Relaxed structures: CuSn on amorphous HfO2

The learned potential PET-MAD made the oxide and the electrode by melting and quenching. DFT then relaxed the atoms toward forces of 0.1 eV/Å.

A periodic stack of oxide and electrode (Cu32Hf42O84Sn31), relaxed in r2SCAN:
189
Lattice="10.5 0 0 0 10.5 0 0 0 27.4923" pbc="T T T"
Hf 4.043 5.989 0.139
Hf 5.451 0.492 0.226
O 8.82 3.298 0.18
O 1.349 2.509 0.824
O 6.952 9.559 0.75
Hf 7.222 7.483 0.942
O 0.139 7.847 1.16
O 6.035 5.688 1.294
O 9.05 0.948 1.493
O 0.549 4.931 1.521
O 3.593 7.292 1.696
O 1.809 10.225 1.667
O 3.577 4.8 1.808
O 4.612 9.899 1.75
O 6.079 1.495 2.039
Hf 10.291 9.76 1.97
Hf 2.013 3.667 2.42
O 8.539 6.619 2.392
O 6.257 7.813 2.733
Hf 0.036 6.411 2.772
O 8.513 9.024 2.808
Hf 3.119 9.098 2.751
Hf 6.623 9.991 2.88
Hf 4.908 6.176 3.038
Hf 9.089 2.079 3.223
O 3.035 2.146 3.347
O 0.494 2.782 3.454
O 1.017 8.124 3.455
Hf 4.976 2.146 3.599
O 10.317 0.315 3.741
O 8.262 3.757 3.75
O 5.183 4.214 3.816
O 1.659 5.207 3.933
O 5.041 0.174 4.127
O 7.699 0.884 4.125
Hf 7.968 7.486 4.245
O 3.97 7.658 4.184
O 2.364 10.072 4.509
O 9.508 6.072 4.588
Hf 1.34 1.426 4.829
O 6.184 6.333 4.9
O 6.925 9.156 4.949
O 9.663 2.15 5.442
O 9.485 8.588 5.391
Hf 1.049 8.754 5.399
Hf 9.185 4.202 5.515
Hf 8.981 0.093 5.64
O 5.494 2.301 5.617
Hf 5.772 4.384 5.75
O 2.177 2.946 5.824
Hf 2.031 4.888 5.866
Hf 5.882 0.114 5.998
Hf 4.281 7.455 6.137
O 0.523 0.047 6.251
O 4.037 5.303 6.31
O 2.249 7.352 6.27
O 7.569 4.394 6.533
O 0.264 4.818 6.693
O 4.663 9.28 6.756
O 7.583 0.345 6.97
Cu 0.27 4.914 8.703
Sn 6.067 6.757 8.734
Sn 9.118 6.982 8.962
Sn 8.7 3.606 9.765
Sn 2.018 6.333 9.975
Sn 1.332 2.936 10.076
Sn 4.889 4.526 10.229
Sn 10.454 9.726 10.226
Sn 3.871 10.148 10.613
Sn 6.565 1.522 10.726
Cu 4.247 7.324 10.727
Cu 7.474 5.68 10.826
Sn 6.467 8.799 10.869
Cu 10.048 5.67 11.101
Cu 9.701 1.609 11.232
Cu 3.765 2.241 11.264
Cu 8.893 7.906 11.455
Cu 2.043 8.591 11.548
Cu 1.687 0.823 11.633
Cu 8.3 10.252 11.982
Cu 9.233 3.808 12.397
Sn 1.562 4.4 12.693
Sn 5.619 5.863 12.775
Cu 3.007 6.628 12.852
Cu 4.677 8.504 12.915
Cu 0.121 9.849 12.942
Cu 7.868 1.884 13.131
Cu 8.334 6.153 13.075
Sn 0.356 7.182 13.141
Sn 5.356 2.752 13.417
Sn 0.136 1.9 13.785
Cu 2.807 2.243 13.798
Cu 8.694 8.581 13.843
Sn 2.745 10.074 13.811
Sn 6.462 10.064 14.093
Cu 3.711 4.606 14.32
Cu 6.629 7.42 14.578
Sn 8.11 4.193 14.746
Cu 8.979 0.393 15.017
Cu 1.75 5.989 15.075
Cu 4.535 0.946 15.204
Sn 4.052 7.418 15.28
Cu 1.351 3.533 15.439
Cu 6.939 1.868 15.493
Cu 8.837 6.741 15.521
Cu 5.773 5.242 15.638
Sn 0.241 8.985 15.689
Cu 7.827 8.937 16.18
Cu 0.675 1.024 16.453
Cu 9.357 2.62 16.525
Cu 2.875 2.109 16.631
Sn 10.362 5.117 16.934
Sn 3.518 4.567 17.05
Cu 5.724 9.873 17.117
Sn 2.983 10.098 17.154
Sn 6.445 7.124 17.475
Sn 5.293 1.907 17.649
Sn 2.079 7.227 17.64
Sn 8.171 0.602 17.651
Sn 7.242 4.142 17.693
Sn 9.366 7.762 18.126
Sn 0.948 2.769 18.382
Sn 4.625 8.319 19.445
O 5.517 1.837 20.396
O 8.637 0.358 20.685
O 6.124 9.196 20.812
Hf 6.783 0.496 21.245
O 0.38 5.335 21.18
O 7.789 6.776 21.313
O 3.425 4.365 21.431
O 4.939 7.033 21.358
Hf 1.491 3.708 21.483
Hf 10.274 0.262 21.732
Hf 4.767 2.705 21.946
O 0.075 2.236 21.973
O 2.848 2.037 22.067
O 1.682 10.029 22.058
Hf 9.443 6.237 22.184
Hf 6.529 7.873 22.335
O 9.993 8.581 22.327
O 5.769 4.462 22.507
O 6.947 2.025 22.628
Hf 4.208 5.805 22.715
O 4.939 0.643 22.877
O 8.875 4.468 23.069
O 2.399 6.551 23.152
Hf 1.386 8.275 23.16
O 7.245 9.79 23.167
Hf 3.027 0.485 23.334
O 1.24 3.843 23.51
O 9.831 0.501 23.623
Hf 7.151 3.763 23.742
O 0.078 6.55 23.936
O 8.094 7.267 23.881
O 3.148 9.053 23.925
O 5.219 7.307 23.963
Hf 10.14 2.608 24.06
O 3.628 4.619 24.387
Hf 9.035 9.117 24.365
Hf 6.583 0.828 24.508
O 5.415 2.588 24.558
O 8.227 2.296 24.779
Hf 1.664 5.38 24.805
O 0.611 8.999 24.803
O 2.575 1.447 25.044
O 10.104 4.304 25.337
O 7.265 4.814 25.44
Hf 8.994 6.122 25.435
Hf 4.286 8.359 25.498
O 8.088 10.389 25.613
Hf 3.836 3.082 25.728
O 5.292 10.171 25.717
O 0.128 1.926 26.085
O 2.905 6.862 26.095
O 9.227 8.039 26.111
O 2.204 4.164 26.445
O 0.449 6.152 26.495
O 2.557 9.399 26.661
Hf 0.778 8.184 26.757
O 6.78 1.831 26.914
O 4.999 4.256 26.922
Hf 8.835 1.248 26.97
O 5.41 7.421 26.996
Hf 1.837 0.775 27.111
O 3.777 1.585 27.32
Hf 0.281 3.942 27.258
O 8.158 5.988 27.347
O 10.481 10.166 27.342
Hf 7.015 4.296 27.369

A periodic stack of oxide and electrode (Cu32Hf42O84Sn31), relaxed in r2SCAN:
189
Lattice="10.5 0 0 0 10.5 0 0 0 26.9332" pbc="T T T"
O 0.533 0.918 0.037
O 6.546 8.985 0.046
O 9.21 8.016 0.245
O 4.471 1.173 0.251
Hf 7.45 0.245 0.381
O 7.053 2.209 0.679
O 0.916 5.793 0.906
Hf 2.324 7.504 0.888
O 3.615 9.159 1.002
O 4.56 3.492 1.287
O 9.054 10.455 1.55
O 2.289 1.305 1.669
O 9.514 3.346 1.715
O 4.041 6.681 1.724
O 7.012 7.214 1.714
Hf 5.37 8.451 1.755
Hf 0.185 1.52 1.984
O 1.136 8.501 2.047
O 6.213 10.289 2.172
Hf 4.221 1.594 2.334
O 6.49 4.834 2.305
Hf 9.692 8.467 2.289
Hf 7.561 3.143 2.599
Hf 0.134 4.852 2.683
Hf 4.359 4.922 2.695
O 9.274 6.428 2.669
O 2.146 5.321 3.313
O 6.095 1.971 3.424
O 0.413 0.268 3.521
O 0.756 2.943 3.451
O 3.569 3.158 3.512
Hf 7.305 6.381 3.597
O 8.651 1.642 3.697
O 5.706 8.002 3.767
O 8.291 8.837 3.774
O 3.592 0.347 3.865
Hf 7.209 0.164 4.051
O 8.17 4.437 4.104
O 0.279 8.149 4.267
O 5.327 5.414 4.414
O 2.921 7.973 4.54
Hf 1.838 9.773 4.611
O 0.171 5.074 4.809
Hf 2.178 3.533 4.876
Hf 1.525 6.552 5.122
Hf 10.056 1.273 5.258
O 8.282 6.755 5.443
O 5.716 10.353 5.402
O 1.923 1.604 5.496
Hf 4.665 8.46 5.462
Hf 9.413 8.532 5.706
O 8.506 10.482 5.683
Hf 4.058 1.091 5.804
O 4.128 3.081 6.026
Hf 8.754 4.705 5.995
O 2.754 5.227 5.977
O 0.425 10.025 6.033
O 9.655 2.937 6.222
O 3.248 9.801 6.248
Hf 4.988 4.98 6.336
O 0.357 7.204 6.599
O 6.892 4.507 6.653
O 4.967 6.997 6.659
Sn 0.411 6.329 8.668
Sn 5.186 1.046 8.815
Sn 9.348 8.84 9.07
Sn 1.064 3.07 9.159
Sn 4.234 4.033 9.344
Sn 2.317 0.177 9.475
Sn 6.495 8.406 9.483
Sn 8.266 4.859 9.565
Sn 8.879 1.555 9.795
Sn 3.56 7.14 10.09
Cu 5.938 5.93 10.449
Cu 6.671 2.921 10.656
Cu 4.304 9.608 10.768
Cu 0.14 10.158 10.838
Cu 6.522 0.317 10.981
Cu 8.138 6.905 11.233
Cu 2.337 3.717 11.369
Sn 0.26 5.462 11.504
Sn 4.137 1.743 11.6
Cu 4.72 4.283 11.813
Cu 9.099 3.341 12.007
Cu 6.031 8.388 12.049
Sn 0.703 1.734 12.271
Sn 1.102 8.25 12.316
Sn 8.559 9.328 12.288
Cu 2.76 5.945 12.397
Sn 7.053 4.744 12.891
Cu 3.637 8.279 12.872
Cu 2.55 10.463 12.904
Cu 5.066 6.312 13.05
Sn 7.381 1.579 13.127
Cu 5.103 10.467 13.229
Cu 1.054 4.033 13.598
Cu 9.383 5.453 13.689
Cu 7.68 7.227 13.658
Sn 3.736 3.998 14.19
Cu 1.201 6.342 14.268
Cu 9.64 2.622 14.351
Cu 9.912 7.986 14.465
Sn 5.608 8.31 14.69
Cu 1.923 8.742 14.879
Sn 10.43 0.105 15.148
Cu 3.509 6.729 15.056
Cu 8.016 9.359 15.18
Sn 3.426 0.531 15.352
Cu 6.048 5.681 15.362
Cu 1.445 2.413 15.466
Cu 7.919 4.021 15.6
Cu 7.884 1.41 15.731
Cu 10.271 4.743 15.805
Cu 5.907 0.04 16.129
Sn 5.741 2.755 16.192
Cu 2.093 4.684 16.163
Sn 8.408 6.613 16.271
Sn 0.938 6.986 16.802
Sn 9.785 2.625 17.111
Cu 6.75 8.419 17.23
Sn 4.008 8.607 17.173
Sn 4.257 5.386 17.257
Sn 3.052 2.533 17.574
Sn 1.261 9.792 17.721
Sn 8.571 10.222 17.655
Sn 5.964 6.86 19.289
O 6.637 10.469 20.128
O 8.621 3.024 20.157
O 1.625 2.657 20.425
Hf 3.419 1.964 20.588
O 5.375 2.718 20.612
O 4.739 7.971 20.733
Hf 7.177 1.734 20.874
O 0.328 0.333 21.046
O 7.454 6.646 21.032
O 3.634 0.121 21.089
O 4.901 5.352 21.062
Hf 8.347 4.828 21.172
O 2.023 6.011 21.2
Hf 10.447 2.302 21.352
Hf 5.37 9.788 21.423
O 10.255 4.538 21.457
O 9.811 7.681 21.748
Hf 3.669 6.693 21.923
O 8.678 1.361 22.236
O 7.253 3.631 22.306
Hf 0.209 9.437 22.337
Hf 5.2 3.953 22.371
Hf 0.524 6.156 22.433
O 6.145 0.926 22.521
O 3.571 2.667 22.527
O 1.845 8.138 22.62
Hf 7.965 7.599 22.829
O 6.233 8.749 23.027
O 0.745 2.363 23.221
O 8.737 5.677 23.154
O 3.644 5.029 23.318
O 8.925 9.353 23.376
O 6.092 5.494 23.702
O 4.085 7.492 23.877
Hf 7.543 1.239 23.989
O 1.215 5.059 23.95
Hf 2.402 3.342 24.074
O 0.708 10.031 24.258
Hf 7.697 4.428 24.543
O 8.851 2.74 24.625
O 6.276 2.826 24.553
O 0.22 7.303 24.586
Hf 2.279 8.302 24.626
O 7.804 7.798 24.96
Hf 5.571 8.927 25.02
Hf 4.554 5.727 25.078
O 2.306 1.588 25.204
Hf 0.122 1.692 25.154
O 3.696 9.651 25.224
O 6.367 0.272 25.325
Hf 9.71 8.908 25.388
O 8.87 0.341 25.611
O 3.833 3.863 25.558
O 0.727 3.527 25.811
Hf 0.452 5.473 25.867
O 2.575 6.595 25.87
O 8.904 5.434 25.957
O 5.414 7.194 26.148
O 6.378 4.869 26.185
O 1.425 8.913 26.417
Hf 5.364 2.854 26.478
Hf 7.446 6.794 26.731
Hf 2.574 0.297 26.767

A periodic stack of oxide and electrode (Cu32Hf42O84Sn31), relaxed in r2SCAN:
189
Lattice="10.5 0 0 0 10.5 0 0 0 27.1397" pbc="T T T"
O 6.695 0.767 0.12
O 1.397 0.571 0.234
Hf 3.074 9.944 0.185
Hf 1.341 4.133 0.347
O 8.116 2.861 0.766
Hf 6.291 9.434 0.969
O 9.958 5.949 1.15
O 7.404 5.346 1.323
O 2.135 5.897 1.288
O 0.071 2.998 1.38
O 5.196 2.709 1.529
Hf 10.47 0.741 1.618
O 2.89 3.504 1.646
O 4.717 6.053 1.571
O 7.692 7.877 1.647
O 4.363 0.067 1.701
O 10.188 9.143 1.701
Hf 6.91 1.741 1.924
O 2.418 8.914 1.885
Hf 0.842 7.492 1.992
Hf 8.988 4.237 2.119
O 7.684 10.37 2.222
O 5.446 8.417 2.586
O 1.707 0.993 2.672
Hf 6.449 6.529 2.722
Hf 3.753 1.941 2.947
Hf 3.437 5.23 3.011
O 8.446 2.407 3.229
Hf 3.74 8.98 3.437
Hf 8.689 9.04 3.363
O 2.557 7.148 3.479
O 5.743 1.355 3.632
O 10.024 0.207 3.729
O 10.143 4.727 3.721
O 7.456 4.889 3.76
O 10.271 7.498 3.779
O 4.393 3.645 3.973
O 4.986 6.24 4.182
O 7.695 7.485 4.178
O 3.593 0.309 4.296
Hf 1.404 0.566 4.622
O 2.208 2.494 4.626
O 2.223 5.044 4.728
Hf 8.989 6.03 4.924
O 7.757 10.244 4.938
Hf 8.715 1.526 4.995
O 1.81 9.11 5.027
O 5.114 8.891 5.335
Hf 5.607 0.463 5.405
Hf 1.726 7.059 5.363
Hf 0.586 3.839 5.531
Hf 6.823 4.103 5.569
O 0.068 1.74 5.743
O 8.912 3.867 5.78
O 6.989 2.078 5.915
Hf 3.531 3.462 5.987
O 0.134 6.005 6.101
Hf 5.254 6.952 6.053
O 7.294 5.973 6.202
O 4.392 1.737 6.363
O 5.088 4.703 6.444
O 3.333 6.971 6.445
O 1.856 3.723 7.015
Sn 6.485 0.17 8.901
Sn 5.64 7.535 9.184
Sn 3.653 1.32 9.56
Sn 4.742 4.092 9.609
Sn 10.313 10.388 9.587
Sn 7.758 3.91 10.04
Sn 1.043 5.549 10.085
Cu 3.521 6.332 10.142
Sn 2.652 8.891 10.104
Sn 8.424 6.847 10.157
Sn 0.403 2.694 10.337
Cu 0.182 7.957 10.338
Cu 8.341 1.385 10.411
Cu 5.91 1.747 10.944
Cu 6.116 5.887 11.26
Cu 8.619 9.396 11.336
Cu 1.909 0.782 11.417
Sn 5.827 9.557 11.514
Cu 4.449 7.433 12.115
Cu 1.909 7.082 12.211
Cu 9.895 0.841 12.292
Cu 0.753 9.327 12.295
Cu 6.379 3.673 12.406
Sn 3.723 4.821 12.406
Cu 8.196 5.425 12.547
Cu 9.133 3.172 12.556
Cu 9.724 7.4 12.558
Cu 7.278 7.73 12.691
Cu 3.288 9.498 12.812
Sn 4.066 1.496 12.966
Sn 7.369 1.227 13.138
Sn 1.163 2.281 13.483
Sn 0.282 5.321 13.541
Cu 5.846 5.847 13.849
Sn 9.206 9.354 14.213
Cu 3.405 6.646 14.272
Sn 5.404 8.413 14.434
Cu 4.999 3.452 14.471
Sn 1.682 8.579 14.624
Cu 9.43 1.691 14.735
Cu 2.518 4.19 14.659
Cu 8.287 6.745 14.736
Sn 7.66 4.121 14.799
Cu 3.649 10.409 15.231
Cu 0.33 3.783 15.728
Sn 5.98 1.053 15.875
Cu 4.189 5.161 16.037
Cu 1.635 6.228 15.983
Cu 3.7 2.347 16.327
Cu 6.194 6.471 16.334
Cu 9.309 0.067 16.673
Sn 1.197 1.366 16.66
Cu 5.578 9.044 16.918
Sn 8.109 8.204 16.964
Sn 8.791 2.705 17.225
Sn 5.819 3.771 17.449
Sn 9.824 5.638 17.37
Sn 0.826 8.795 17.433
Sn 3.821 7.258 17.511
Sn 2.234 4.118 17.656
Sn 3.631 10.472 17.992
Sn 7.148 0.147 18.418
Cu 1.511 6.523 18.591
O 1.271 6.563 20.552
O 4.491 4.228 20.665
O 4.345 7.79 20.729
O 1.061 10.002 20.937
O 1.535 2.857 21.019
O 6.888 6.076 21.107
O 9.641 4.539 21.222
O 6.798 2.61 21.395
Hf 1.105 4.707 21.478
Hf 4.759 5.995 21.555
Hf 0.843 8.166 21.638
O 9.356 8.18 21.581
Hf 0.815 1.213 21.853
Hf 7.835 4.378 21.896
O 6.646 9.732 21.87
O 3.909 0.806 21.987
Hf 4.817 2.812 22.034
O 9.383 1.26 22.108
Hf 4.51 9.268 22.056
Hf 7.574 7.761 22.168
O 2.954 5.495 22.524
Hf 7.451 1.048 22.668
O 2.58 8.736 22.817
O 5.695 4.617 23.001
O 5.496 7.439 23.011
O 8.226 5.906 23.351
O 0.773 4.48 23.47
O 0.553 7.209 23.53
O 5.704 1.643 23.566
O 1.65 1.315 23.668
O 3.613 3.096 23.796
O 7.934 3.286 23.752
O 7.626 8.472 24.062
O 4.824 9.695 24.09
Hf 3.773 0.988 24.209
Hf 2.64 4.785 24.388
O 8.015 0.572 24.582
Hf 9.995 5.734 24.578
Hf 6.791 4.709 24.722
Hf 1.846 8.327 24.693
O 0.196 9.751 24.689
O 3.454 6.926 24.948
Hf 5.763 8.136 24.93
O 2.601 10.11 25.293
Hf 8.891 9.419 25.419
Hf 0.75 1.197 25.517
O 9.944 2.644 25.553
O 1.123 5.391 25.814
O 9.563 7.435 25.803
O 8.545 5.005 25.864
O 6.276 6.352 25.855
Hf 8.07 2.096 25.997
O 6.171 3.268 25.953
O 2.115 2.847 26.141
O 4.159 1.157 26.258
O 3.72 4.81 26.281
O 7.256 8.642 26.496
O 9.418 0.474 26.796
O 2.018 8.06 26.789
Hf 4.374 2.985 26.904
O 4.695 8.536 26.879
Hf 3.576 6.693 27.047
Hf 8.153 6.655 27.09

A periodic stack of oxide and electrode (Cu32Hf42O84Sn31), relaxed in r2SCAN:
189
Lattice="10.5 0 0 0 10.5 0 0 0 27.038" pbc="T T T"
O 9.385 8.861 0.054
O 5.169 1.043 0.211
Hf 5.948 5.003 0.159
Hf 3.641 7.692 0.316
Hf 3.579 2.57 0.402
Hf 7.706 7.722 0.626
O 1.636 1.959 0.701
O 7.593 0.317 1.008
O 9.479 6.549 0.997
O 9.407 3.404 1.067
O 1.855 7.078 1.255
O 3.504 9.52 1.318
O 4.353 6.129 1.522
O 5.824 8.294 1.481
Hf 7.538 2.401 1.568
O 5.656 3.473 1.61
O 1.048 10.065 1.717
O 7.114 5.942 1.764
Hf 5.448 10.367 1.789
O 3.106 3.949 1.945
Hf 9.544 10.126 1.923
O 3.763 1.481 2.329
Hf 9.249 5.063 2.274
O 8.299 8.563 2.471
Hf 2.393 5.781 2.656
O 9.069 1.283 2.884
O 0.638 4.557 2.874
O 6.275 1.424 3.006
Hf 2.54 0.035 3.059
O 7.935 3.71 3.055
Hf 5.639 6.506 3.095
Hf 4.516 3.237 3.352
O 4.686 10.002 3.71
O 3.75 6.868 3.921
O 1.455 1.477 4.018
O 10.065 9.566 4.003
O 8.855 5.979 4.144
O 5.843 4.783 4.175
O 1.213 6.643 4.295
Hf 1.136 3.366 4.439
O 2.971 4.408 4.4
Hf 8.192 8.368 4.436
O 6.246 7.783 4.535
O 2.449 9.353 4.817
Hf 9.252 1.066 4.915
O 9.711 3.103 4.941
Hf 5.887 0.844 5.03
Hf 7.699 4.051 5.041
O 7.691 10.188 4.957
O 4.546 2.25 5.054
Hf 4.397 8.612 5.323
O 7.444 2.14 5.574
Hf 2.556 6.085 5.719
Hf 0.627 9.026 5.69
Hf 10.048 6.01 5.88
O 9.343 7.93 5.988
O 1.079 4.626 6.127
O 10.428 0.226 6.323
O 5.192 10.032 6.352
O 8.473 5.043 6.566
O 3.91 7.21 6.595
O 1.124 7.245 6.723
Sn 1.754 2.018 8.906
Sn 7.169 5.696 9.488
Sn 6.078 8.716 9.485
Sn 4.004 4.251 9.683
Sn 1.953 6.624 9.704
Sn 9.262 1.73 9.811
Sn 1.196 9.711 10.008
Sn 4.235 0.567 10.055
Sn 6.567 2.807 10.385
Sn 9.559 7.388 10.51
Cu 6.99 0.286 10.831
Cu 3.452 8.579 10.773
Sn 0.748 4.008 10.957
Cu 8.728 4.059 11.275
Cu 9.384 10.052 11.368
Cu 3.048 2.535 11.546
Cu 0.851 1.331 11.584
Sn 5.168 6.735 11.569
Cu 7.445 8.588 11.859
Cu 2.919 5.226 11.996
Cu 7.845 6.132 12.108
Cu 5.266 1.484 12.323
Cu 2.798 10.38 12.44
Cu 5.196 9.459 12.468
Sn 1.643 7.652 12.753
Cu 9.507 7.985 13.191
Cu 10.279 2.86 13.319
Cu 9.943 5.451 13.265
Sn 7.545 0.517 13.458
Sn 4.571 3.723 13.51
Sn 0.166 10.476 13.722
Cu 2.077 1.866 13.761
Sn 7.734 3.862 13.751
Cu 3.846 6.363 13.934
Sn 1.658 4.464 14.311
Sn 6.986 7.199 14.266
Cu 3.587 8.797 14.254
Sn 4.353 0.791 14.633
Cu 6.058 9.488 15.078
Cu 9.016 1.857 15.159
Cu 8.547 9.174 15.266
Cu 5.789 4.966 15.368
Cu 2.04 10.389 15.571
Cu 9.883 4.178 15.677
Sn 9.843 6.862 15.665
Cu 4.974 7.325 15.842
Cu 0.889 2.184 15.88
Cu 3.301 2.828 15.892
Cu 3.375 5.36 16.168
Sn 2.142 7.683 16.152
Cu 7.675 0.556 16.681
Sn 7.388 3.411 16.817
Cu 4.001 9.443 16.875
Sn 10.213 10.427 16.914
Cu 6.613 6.093 17.401
Cu 9.659 2.543 17.647
Sn 6.731 8.704 17.629
Sn 5.347 1.027 17.667
Sn 1.508 4.153 17.751
Sn 4.766 4.018 17.934
Sn 2.305 1.046 17.975
Sn 9.142 5.366 18.167
Sn 4.192 7.112 18.33
O 9.499 1.952 19.568
O 0.518 9.285 20.096
Hf 0.308 0.653 20.443
O 6.026 2.595 20.784
Hf 7.958 2.415 20.925
O 8.258 4.318 20.929
O 2.066 6.534 21.048
O 6.148 6.276 21.224
O 4.159 8.677 21.194
O 6.677 10.323 21.345
O 3.682 4.646 21.381
Hf 4.27 6.718 21.418
Hf 0.453 7.735 21.365
O 8.849 7.974 21.423
O 9.211 0.548 21.678
O 3.65 1.392 21.678
Hf 1.686 4.732 22.04
Hf 7.999 6.057 21.952
O 10.239 5.901 22.132
Hf 4.82 10.268 22.072
O 1.118 1.137 22.245
Hf 4.746 3.117 22.183
Hf 7.91 9.403 22.563
O 0.241 3.516 22.859
O 8.009 2.329 22.959
O 1.133 8.525 22.952
Hf 9.956 1.648 23.418
O 7.335 7.518 23.377
O 2.934 3.403 23.451
O 4.189 7 23.506
O 3.325 9.929 23.649
Hf 2.632 1.37 23.663
O 5.648 4.11 23.703
O 1.793 5.664 23.745
O 5.984 9.557 23.723
O 4.849 1.517 23.762
O 8.169 5.002 23.752
O 9.004 10.303 24.123
Hf 10.102 5.151 24.22
Hf 2.528 8.115 24.254
Hf 7.247 3.269 24.613
O 10.106 7.072 24.813
Hf 5.967 7.592 24.823
O 0.896 1.294 24.908
O 9.429 3.008 25.032
Hf 3.362 4.896 25.023
Hf 5.131 0.246 25.302
O 6.991 1.278 25.348
O 4.332 8.751 25.702
O 3.189 0.996 25.805
O 2.429 6.652 25.872
O 4.778 6.224 25.973
O 1.55 8.877 25.969
Hf 8.354 10.451 26.005
O 2.222 3.721 26.141
O 6.903 9.034 26.093
O 4.671 3.738 26.188
O 0.118 5.054 26.223
O 7.153 6.465 26.193
Hf 0.235 3.067 26.635
Hf 0.363 7.115 26.595
Hf 1.435 0.224 26.718
O 7.289 3.622 26.672
O 9.941 0.859 26.996

A periodic stack of oxide and electrode (Cu32Hf42O84Sn31), relaxed in r2SCAN:
189
Lattice="10.5 0 0 0 10.5 0 0 0 27.5809" pbc="T T T"
Hf 6.48 3.687 0.125
Hf 1.603 1.093 0.378
O 8.298 4.972 0.601
Hf 0.342 8.265 0.712
Hf 8.257 0.859 0.801
O 10.133 1.743 0.902
O 6.308 1.782 1.109
O 1.683 9.764 1.267
O 9.447 9.583 1.362
O 0.291 4.389 1.497
O 7.308 7.047 1.739
O 1.926 7.339 1.695
O 4.416 9.317 1.836
O 2.806 4.975 1.873
O 6.137 4.384 2.044
O 7.142 9.922 1.992
O 10.005 7.073 2.179
O 1.761 1.952 2.293
O 8.303 2.825 2.357
Hf 7.96 5.173 2.658
Hf 10.326 2.835 2.796
Hf 1.215 5.734 2.828
Hf 8.458 8.39 2.843
Hf 2.712 8.802 2.897
Hf 6.127 2.625 3.111
O 4.51 1.151 3.165
Hf 5.709 10.029 3.374
O 9.779 4.722 3.699
Hf 2.8 1.977 3.951
O 1.94 10.357 3.973
O 1.577 3.746 4.138
O 8.172 6.571 4.113
O 1.908 7.279 4.238
O 6.866 1.131 4.317
O 4.513 3.284 4.323
O 4.331 8.792 4.303
O 9.804 1.665 4.355
O 9.555 9.224 4.375
O 6.951 8.767 4.462
O 7.245 3.881 4.551
Hf 0.361 0.108 5.251
Hf 9.074 5.454 5.569
O 1.711 1.718 5.737
Hf 8.118 2.126 5.684
O 0.601 5.619 5.944
O 5.683 5.929 5.877
Hf 5.203 7.827 5.882
Hf 5.156 4.06 6.021
Hf 8.262 8.919 6.075
Hf 1.332 3.688 6.242
O 9.478 3.554 6.314
Hf 1.616 7.412 6.25
O 8.896 0.355 6.442
O 0.768 9.131 6.525
O 3.227 4.096 6.591
O 8.975 7.162 6.615
O 6.479 2.742 6.848
O 3.464 7.684 6.751
O 6.482 8.805 7.003
Cu 6.238 2.454 8.783
Sn 1.008 3.088 9.333
Sn 1.739 6.2 9.253
Sn 6.702 10.284 9.447
Sn 8.348 4.219 9.728
Sn 9.563 7.192 9.902
Sn 3.852 2.371 9.987
Sn 4.888 5.469 10.039
Sn 9.835 10.418 9.994
Sn 3.578 9.795 10.106
Cu 1.219 8.752 10.438
Cu 7.212 6.384 10.551
Cu 5.49 8.082 10.705
Cu 1.541 0.94 10.937
Cu 9.758 2.307 11.15
Cu 0.079 4.747 11.088
Cu 3.169 7.347 11.075
Cu 2.593 4.738 11.243
Sn 6.877 2.244 11.344
Cu 7.848 8.633 11.341
Cu 5.937 10.145 11.997
Cu 0.967 6.831 12.06
Cu 8.441 0.359 12.2
Cu 3.712 0.85 12.302
Cu 6.623 4.724 12.346
Cu 8.911 6.086 12.35
Cu 1.773 9.752 12.722
Cu 4.338 5.993 12.768
Cu 6.517 7.168 12.823
Sn 4.361 3.378 12.937
Sn 9.837 8.685 13.089
Cu 0.131 1.114 13.158
Sn 4.09 8.6 13.293
Sn 9.778 3.669 13.472
Sn 1.937 5.047 13.872
Cu 7.276 9.25 13.936
Cu 6.755 3.031 14.197
Cu 1.657 7.89 14.302
Sn 5.46 0.715 14.421
Sn 2.375 1.413 14.505
Cu 10.233 6.415 14.491
Sn 7.797 5.754 14.726
Sn 8.508 0.889 14.778
Cu 5.339 5.019 14.837
Cu 0.575 10.029 15.082
Cu 3.611 6.72 15.181
Cu 5.856 7.629 15.153
Cu 0.134 2.055 15.74
Cu 8.402 3.358 15.941
Cu 3.401 4.413 16.226
Cu 1.464 6.194 16.336
Sn 7.198 9.202 16.818
Sn 2.414 8.633 16.889
Sn 9.817 7.545 17.026
Sn 5.725 3.275 17.066
Sn 4.641 0.278 17.245
Sn 10.494 4.203 17.349
Sn 5.051 6.49 17.409
Sn 2.438 2.256 17.494
Sn 0.263 0.079 17.658
Sn 8.084 1.45 17.827
Sn 7.792 5.393 18.013
Sn 2.499 5.23 18.587
O 7.661 5.383 20.23
O 3.109 1.825 20.668
O 0.805 6.22 21.192
O 5.83 2.925 21.408
O 9.794 3.733 21.4
Hf 7.457 7.037 21.357
O 5.501 7.252 21.383
O 9.163 8.164 21.439
O 8.015 1.548 21.558
Hf 7.875 3.669 21.631
O 2.516 8.712 21.578
O 0.344 10.138 21.602
Hf 2.277 0.333 21.74
O 7.001 9.604 21.72
O 4.398 10.352 21.837
Hf 0.631 8.011 21.906
Hf 3.92 2.974 22.001
Hf 0.946 4.481 22.051
Hf 6.163 0.894 22.224
O 3.069 4.741 22.305
Hf 4.418 8.437 22.438
Hf 8.886 10.215 22.401
O 1.67 2.409 22.672
O 7.641 5.69 22.761
O 4.686 1.897 23.539
O 7.889 3.388 23.644
O 2.273 0.096 23.752
O 9.819 1.034 23.838
O 7.228 0.599 23.909
O 0.94 5.274 23.905
O 0.68 7.958 23.908
O 3.299 7.484 24.046
O 8.708 9.003 23.989
O 5.465 8.787 24.148
O 5.076 5.531 24.205
Hf 3.018 5.251 24.332
Hf 1.057 1.741 24.527
Hf 7.038 5.063 24.62
O 2.923 3.318 24.95
Hf 8.329 1.958 25.082
Hf 2.069 9.038 25.094
O 7.087 7.149 25.162
Hf 7.202 9.372 25.163
Hf 10.405 6.605 25.404
O 10.161 2.868 25.45
Hf 4.58 2.139 25.638
O 6.35 3.138 25.558
Hf 4.958 7.24 25.551
O 8.831 5.278 25.694
O 5.659 0.439 25.981
O 1.202 0.277 26.051
O 3.417 5.954 26.225
O 3.69 8.806 26.325
O 1.151 7.933 26.43
O 8.239 0.212 26.455
O 0.813 5.377 26.674
O 6.122 5.523 26.702
O 9.304 7.639 26.878
O 6.184 8.445 26.982
O 8.217 2.677 27.081
O 3.524 1.016 27.232
O 1.544 2.982 27.225
Hf 9.998 3.872 27.246
O 4.443 3.477 27.298
Hf 7.582 6.78 27.337
Hf 4.779 9.952 27.507
Hf 2.735 4.56 27.57
